Relaxed crystal structures

Yb2Ag7 (Cmcm), relaxed in r2SCAN:
{"group": "Cmcm", "cell": {"a": 9.411, "b": 5.491, "c": 14.012}, "sites": [["Yb", "8f", 0, 0.1803, 0.1155], ["Ag", "4c", 0, 0.6754, 0.25], ["Ag", "8g", 0.2493, 0.9251, 0.25], ["Ag", "16h", 0.1624, 0.3246, 0.5753]]}

YbAg5 (P6/mmm), relaxed in r2SCAN:
{"group": "P6/mmm", "cell": {"a": 5.546, "c": 4.627}, "sites": [["Yb", "1a", 0, 0, 0], ["Ag", "2c", "1/3", "2/3", 0], ["Ag", "3g", 0.5, 0, 0.5]]}

YbAg8 (I4/mmm), relaxed in r2SCAN:
{"group": "I4/mmm", "cell": {"a": 8.834, "c": 4.266}, "sites": [["Yb", "2a", 0, 0, 0], ["Ag", "8h", 0.3273, 0.3273, 0], ["Ag", "8i", 0.3387, 0, 0]]}

YbAg5 (F-43m), relaxed in r2SCAN:
{"group": "F-43m", "cell": {"a": 7.785}, "sites": [["Yb", "4a", 0, 0, 0], ["Ag", "4c", 0.25, 0.25, 0.25], ["Ag", "16e", 0.6247, 0.6247, 0.6247]]}

YbAg8 (I41/amd), relaxed in r2SCAN:
{"group": "I4_1/amd", "origin": 1, "cell": {"a": 5.451, "c": 23.399}, "sites": [["Yb", "4a", 0, 0, 0], ["Ag", "8e", 0, 0, 0.3364], ["Ag", "8c", 0, 0.25, 0.125], ["Ag", "16h", 0, 0.2471, 0.4575]]}

YbAg5 (P63mc), relaxed in r2SCAN:
{"group": "P6_3mc", "cell": {"a": 5.495, "c": 9.001}, "sites": [["Yb", "2b", "1/3", "2/3", 0.0625], ["Ag", "2b", "1/3", "2/3", 0.4381], ["Ag", "2a", 0, 0, -0.0055], ["Ag", "6c", 0.8305, 0.1695, 0.2466]]}

YbAg4 (I4/m), relaxed in PBE:
{"group": "I4/m", "cell": {"a": 6.749, "c": 4.406}, "sites": [["Yb", "2a", 0, 0, 0], ["Ag", "8h", 0.195, 0.4129, 0]]}

YbAg3 (Pm-3m), relaxed in PBE:
{"group": "Pm-3m", "cell": {"a": 4.397}, "sites": [["Yb", "1a", 0, 0, 0], ["Ag", "3c", 0, 0.5, 0.5]]}

YbAg3 (Pmmn), relaxed in PBE:
{"group": "Pmmn", "origin": 1, "cell": {"a": 6.189, "b": 4.983, "c": 5.413}, "sites": [["Yb", "2a", 0, 0, 0.6498], ["Ag", "2b", 0, 0.5, 0.3014], ["Ag", "4f", 0.2496, 0, 0.1581]]}

YbAg4 (I4/m), relaxed in r2SCAN:
{"group": "I4/m", "cell": {"a": 6.691, "c": 4.314}, "sites": [["Yb", "2a", 0, 0, 0], ["Ag", "8h", 0.1944, 0.4097, 0]]}

YbAg4 (Pnma), relaxed in PBE:
{"group": "Pnma", "cell": {"a": 5.495, "b": 4.78, "c": 15.924}, "sites": [["Yb", "4c", 0.3243, 0.25, 0.3933], ["Ag", "4c", 0.3313, 0.25, 0.0064], ["Ag", "4c", 0.3123, 0.25, 0.1983], ["Ag", "4c", 0.2732, 0.25, 0.5944], ["Ag", "4c", 0.4239, 0.25, 0.7664]]}

YbAg3 (I4/mmm), relaxed in PBE:
{"group": "I4/mmm", "cell": {"a": 4.408, "c": 8.564}, "sites": [["Yb", "2a", 0, 0, 0], ["Ag", "2b", 0, 0, 0.5], ["Ag", "4d", 0, 0.5, 0.25]]}

Yb3Ag11 (Amm2), relaxed in r2SCAN:
{"group": "Amm2", "cell": {"a": 4.895, "b": 21.141, "c": 5.323}, "sites": [["Yb", "2a", 0, 0, 0], ["Yb", "4e", 0.5, 0.1431, 0.3039], ["Ag", "4d", 0, 0.0725, 0.4921], ["Ag", "4d", 0, 0.1446, 0.9502], ["Ag", "4d", 0, 0.2217, 0.5016], ["Ag", "2b", 0.5, 0, 0.3451], ["Ag", "4e", 0.5, 0.0709, 0.8107], ["Ag", "4e", 0.5, 0.2139, 0.8071]]}
